Relaxed structures: Rb3Cd2Cl7

Films of Rb3Cd2Cl7 were cut with (001) or (100) faces. Each has the bulk's composition, and bare surfaces. The in-plane lattice was held at the bulk's, and all atoms relaxed.

Rb3Cd2Cl7 (I4/mmm), relaxed in PBEsol (our DFT code):
{"group": "I4/mmm", "cell": {"a": 5.185, "c": 26.165}, "sites": [["Cd", "4e", 0, 0, 0.3999], ["Cl", "2b", 0, 0, 0.5], ["Cl", "4e", 0, 0, 0.303], ["Cl", "8g", 0, 0.5, 0.0952], ["Rb", "2a", 0, 0, 0], ["Rb", "4e", 0, 0, 0.1797]]}

Rb3Cd2Cl7 (I4/mmm), relaxed in r2SCAN (our DFT code):
{"group": "I4/mmm", "cell": {"a": 5.222, "c": 26.496}, "sites": [["Cd", "4e", 0, 0, 0.4003], ["Cl", "2b", 0, 0, 0.5], ["Cl", "4e", 0, 0, 0.3034], ["Cl", "8g", 0, 0.5, 0.0953], ["Rb", "2a", 0, 0, 0], ["Rb", "4e", 0, 0, 0.1802]]}

Rb3Cd2Cl7 (I4/mmm), relaxed in r2SCAN+D4 (our DFT code):
{"group": "I4/mmm", "cell": {"a": 5.201, "c": 26.394}, "sites": [["Cd", "4e", 0, 0, 0.4001], ["Cl", "2b", 0, 0, 0.5], ["Cl", "4e", 0, 0, 0.3029], ["Cl", "8g", 0, 0.5, 0.0951], ["Rb", "2a", 0, 0, 0], ["Rb", "4e", 0, 0, 0.1802]]}

Rb3Cd2Cl7 (I4/mmm), relaxed in LDA (SIESTA):
{"group": "I4/mmm", "cell": {"a": 5.105, "c": 25.651}, "sites": [["Cd", "4e", 0, 0, 0.3984], ["Cl", "2b", 0, 0, 0.5], ["Cl", "4e", 0, 0, 0.3005], ["Cl", "8g", 0, 0.5, 0.0939], ["Rb", "2a", 0, 0, 0], ["Rb", "4e", 0, 0, 0.1781]]}

The (001) surface of Rb3Cd2Cl7 (I4/mmm), 13.1 Å film, relaxed in HSE06 (our DFT code):
12
Lattice="5.2615 0 0 0 5.2615 0 0 0 23.31" pbc="T T F"
Cl 0 0 6.453
Rb 2.631 2.631 6.92
Cd 0 0 8.995
Cl 2.631 0 9.126
Cl 0 2.631 9.126
Cl 0 0 11.655
Rb 2.631 2.631 11.655
Cl 2.631 0 14.184
Cl 0 2.631 14.184
Cd 0 0 14.315
Rb 2.631 2.631 16.39
Cl 0 0 16.857

The (001) surface of Rb3Cd2Cl7 (I4/mmm), 13.1 Å film, relaxed in PBEsol (our DFT code):
12
Lattice="5.1853 0 0 0 5.1853 0 0 0 23.31" pbc="T T F"
Cl 0 0 6.508
Rb 2.593 2.593 7.021
Cd 0 0 9.026
Cl 2.593 0 9.181
Cl 0 2.593 9.181
Cl 0 0 11.655
Rb 2.593 2.593 11.655
Cl 2.593 0 14.13
Cl 0 2.593 14.13
Cd 0 0 14.284
Rb 2.593 2.593 16.289
Cl 0 0 16.802

The (001) surface of Rb3Cd2Cl7 (I4/mmm), 13.1 Å film, relaxed in r2SCAN (our DFT code):
12
Lattice="5.2239 0 0 0 5.2239 0 0 0 23.31" pbc="T T F"
Cl 0 0 6.456
Rb 2.612 2.612 6.936
Cd 0 0 9.003
Cl 2.612 0 9.144
Cl 0 2.612 9.144
Cl 0 0 11.655
Rb 2.612 2.612 11.655
Cl 2.612 0 14.166
Cl 0 2.612 14.166
Cd 0 0 14.307
Rb 2.612 2.612 16.374
Cl 0 0 16.854

The (001) surface of Rb3Cd2Cl7 (I4/mmm), 13.1 Å film, relaxed in r2SCAN+D4 (our DFT code):
12
Lattice="5.202 0 0 0 5.202 0 0 0 23.31" pbc="T T F"
Cl 0 0 6.461
Rb 2.601 2.601 6.94
Cd 0 0 9.008
Cl 2.601 0 9.156
Cl 0 2.601 9.156
Cl 0 0 11.655
Rb 2.601 2.601 11.655
Cl 2.601 0 14.154
Cl 0 2.601 14.154
Cd 0 0 14.302
Rb 2.601 2.601 16.37
Cl 0 0 16.849

The (001) surface of Rb3Cd2Cl7 (I4/mmm), 13.1 Å film, relaxed in LDA (SIESTA):
12
Lattice="5.1046 0 0 0 5.1046 0 0 0 23.31" pbc="T T F"
Cl 0 0 6.543
Rb 2.552 2.552 7.139
Cd 0 0 9.035
Cl 2.552 0 9.26
Cl 0 2.552 9.26
Cl 0 0 11.655
Rb 2.552 2.552 11.655
Cl 2.552 0 14.05
Cl 0 2.552 14.05
Cd 0 0 14.275
Rb 2.552 2.552 16.171
Cl 0 0 16.767

The (100) surface of Rb3Cd2Cl7 (I4/mmm), 7.8 Å film, relaxed in HSE06 (our DFT code):
36
Lattice="5.2615 0 0 0 26.5863 0 0 0 18.1856" pbc="T T F"
Cl 2.631 0 5.488
Cl 0 2.332 6.5
Cd 2.631 2.35 6.503
Cl 0 10.57 6.52
Cl 0 16.017 6.52
Cd 2.631 24.237 6.503
Cl 0 24.255 6.5
Cl 2.631 4.878 6.726
Cl 2.631 21.709 6.726
Rb 2.631 8.166 6.838
Rb 2.631 18.42 6.838
Rb 2.631 13.293 6.906
Rb 0 0 9.093
Cl 2.631 1.929 9.093
Rb 0 4.454 9.093
Cl 0 7.867 9.093
Cd 0 10.521 9.093
Cl 2.631 10.679 9.093
Cl 0 13.293 9.093
Cl 2.631 15.907 9.093
Cd 0 16.066 9.093
Cl 0 18.719 9.093
Rb 0 22.132 9.093
Cl 2.631 24.657 9.093
Rb 2.631 8.166 11.347
Rb 2.631 13.293 11.28
Rb 2.631 18.42 11.347
Cl 2.631 4.878 11.46
Cl 2.631 21.709 11.46
Cl 0 2.332 11.685
Cd 2.631 2.35 11.683
Cl 0 10.57 11.666
Cl 0 16.017 11.666
Cd 2.631 24.237 11.683
Cl 0 24.255 11.685
Cl 2.631 0 12.697

The (100) surface of Rb3Cd2Cl7 (I4/mmm), 7.8 Å film, relaxed in PBEsol (our DFT code):
36
Lattice="5.1853 0 0 0 26.1636 0 0 0 18.1856" pbc="T T F"
Cl 2.593 0 5.473
Cl 0 2.275 6.533
Cd 2.593 2.302 6.533
Cl 0 10.4 6.543
Cl 0 15.764 6.543
Cl 0 23.888 6.533
Cd 2.593 23.861 6.533
Cl 2.593 4.809 6.79
Cl 2.593 21.354 6.79
Rb 2.593 8.044 6.894
Rb 2.593 18.12 6.894
Rb 2.593 13.082 6.95
Rb 0 0 9.093
Cl 2.593 1.884 9.093
Rb 0 4.352 9.093
Cl 0 7.721 9.093
Cd 0 10.347 9.093
Cl 2.593 10.523 9.093
Cl 0 13.082 9.093
Cl 2.593 15.64 9.093
Cd 0 15.817 9.093
Cl 0 18.443 9.093
Rb 0 21.812 9.093
Cl 2.593 24.28 9.093
Rb 2.593 13.082 11.235
Rb 2.593 8.044 11.292
Rb 2.593 18.12 11.292
Cl 2.593 4.809 11.396
Cl 2.593 21.354 11.396
Cl 0 10.4 11.643
Cl 0 15.764 11.643
Cl 0 2.275 11.653
Cd 2.593 2.302 11.652
Cl 0 23.888 11.653
Cd 2.593 23.861 11.652
Cl 2.593 0 12.712

The (100) surface of Rb3Cd2Cl7 (I4/mmm), 7.8 Å film, relaxed in r2SCAN (our DFT code):
36
Lattice="5.2239 0 0 0 26.4555 0 0 0 18.1856" pbc="T T F"
Cl 2.612 0 5.537
Cl 0 2.34 6.49
Cd 2.612 2.363 6.519
Cl 0 10.547 6.513
Cl 0 15.908 6.513
Cl 0 24.116 6.49
Cd 2.612 24.092 6.519
Cl 2.612 4.893 6.789
Cl 2.612 21.563 6.789
Rb 2.612 8.162 6.853
Rb 2.612 13.228 6.899
Rb 2.612 18.293 6.853
Rb 0 0 9.093
Cl 2.612 1.926 9.093
Rb 0 4.443 9.093
Cl 0 7.842 9.093
Cd 0 10.488 9.093
Cl 2.612 10.647 9.093
Cl 0 13.228 9.093
Cl 2.612 15.808 9.093
Cd 0 15.968 9.093
Cl 0 18.613 9.093
Rb 0 22.012 9.093
Cl 2.612 24.529 9.093
Rb 2.612 8.162 11.332
Rb 2.612 13.228 11.286
Rb 2.612 18.293 11.332
Cl 2.612 4.893 11.397
Cl 2.612 21.563 11.397
Cl 0 2.34 11.695
Cd 2.612 2.363 11.667
Cl 0 10.547 11.673
Cl 0 15.908 11.673
Cl 0 24.116 11.695
Cd 2.612 24.092 11.667
Cl 2.612 0 12.649

The (100) surface of Rb3Cd2Cl7 (I4/mmm), 7.8 Å film, relaxed in r2SCAN+D4 (our DFT code):
36
Lattice="5.202 0 0 0 26.412 0 0 0 18.1856" pbc="T T F"
Cl 2.601 0 5.542
Cl 0 2.334 6.496
Cd 2.601 2.362 6.525
Cl 0 10.535 6.511
Cl 0 15.877 6.511
Cl 0 24.078 6.496
Cd 2.601 24.05 6.525
Cl 2.601 4.892 6.807
Cl 2.601 21.52 6.807
Rb 2.601 8.153 6.854
Rb 2.601 13.206 6.894
Rb 2.601 18.259 6.854
Rb 0 0 9.093
Cl 2.601 1.917 9.093
Rb 0 4.441 9.093
Cl 0 7.829 9.093
Cd 0 10.472 9.093
Cl 2.601 10.636 9.093
Cl 0 13.206 9.093
Cl 2.601 15.776 9.093
Cd 0 15.94 9.093
Cl 0 18.583 9.093
Rb 0 21.971 9.093
Cl 2.601 24.495 9.093
Rb 2.601 8.153 11.332
Rb 2.601 13.206 11.292
Rb 2.601 18.259 11.332
Cl 2.601 4.892 11.378
Cl 2.601 21.52 11.378
Cl 0 2.334 11.689
Cd 2.601 2.362 11.66
Cl 0 10.535 11.674
Cl 0 15.877 11.674
Cl 0 24.078 11.689
Cd 2.601 24.05 11.66
Cl 2.601 0 12.644

The (100) surface of Rb3Cd2Cl7 (I4/mmm), 7.8 Å film, relaxed in LDA (SIESTA):
36
Lattice="5.1046 0 0 0 25.6544 0 0 0 18.1856" pbc="T T F"
Cl 2.552 0 5.421
Cl 0 2.202 6.57
Cd 2.552 2.256 6.553
Cl 0 10.197 6.555
Cl 0 15.457 6.555
Cd 2.552 23.398 6.553
Cl 0 23.452 6.57
Cl 2.552 4.749 6.928
Cl 2.552 20.905 6.928
Rb 2.552 7.911 6.955
Rb 2.552 12.827 6.982
Rb 2.552 17.743 6.955
Rb 0 0 9.093
Cl 2.552 1.811 9.093
Rb 0 4.244 9.093
Cl 0 7.531 9.093
Cd 0 10.125 9.093
Cl 2.552 10.35 9.093
Cl 0 12.827 9.093
Cl 2.552 15.305 9.093
Cd 0 15.529 9.093
Cl 0 18.123 9.093
Rb 0 21.41 9.093
Cl 2.552 23.844 9.093
Rb 2.552 7.911 11.231
Rb 2.552 12.827 11.204
Rb 2.552 17.743 11.231
Cl 2.552 4.749 11.258
Cl 2.552 20.905 11.258
Cl 0 2.202 11.616
Cd 2.552 2.256 11.632
Cl 0 10.197 11.631
Cl 0 15.457 11.631
Cd 2.552 23.398 11.632
Cl 0 23.452 11.616
Cl 2.552 0 12.765
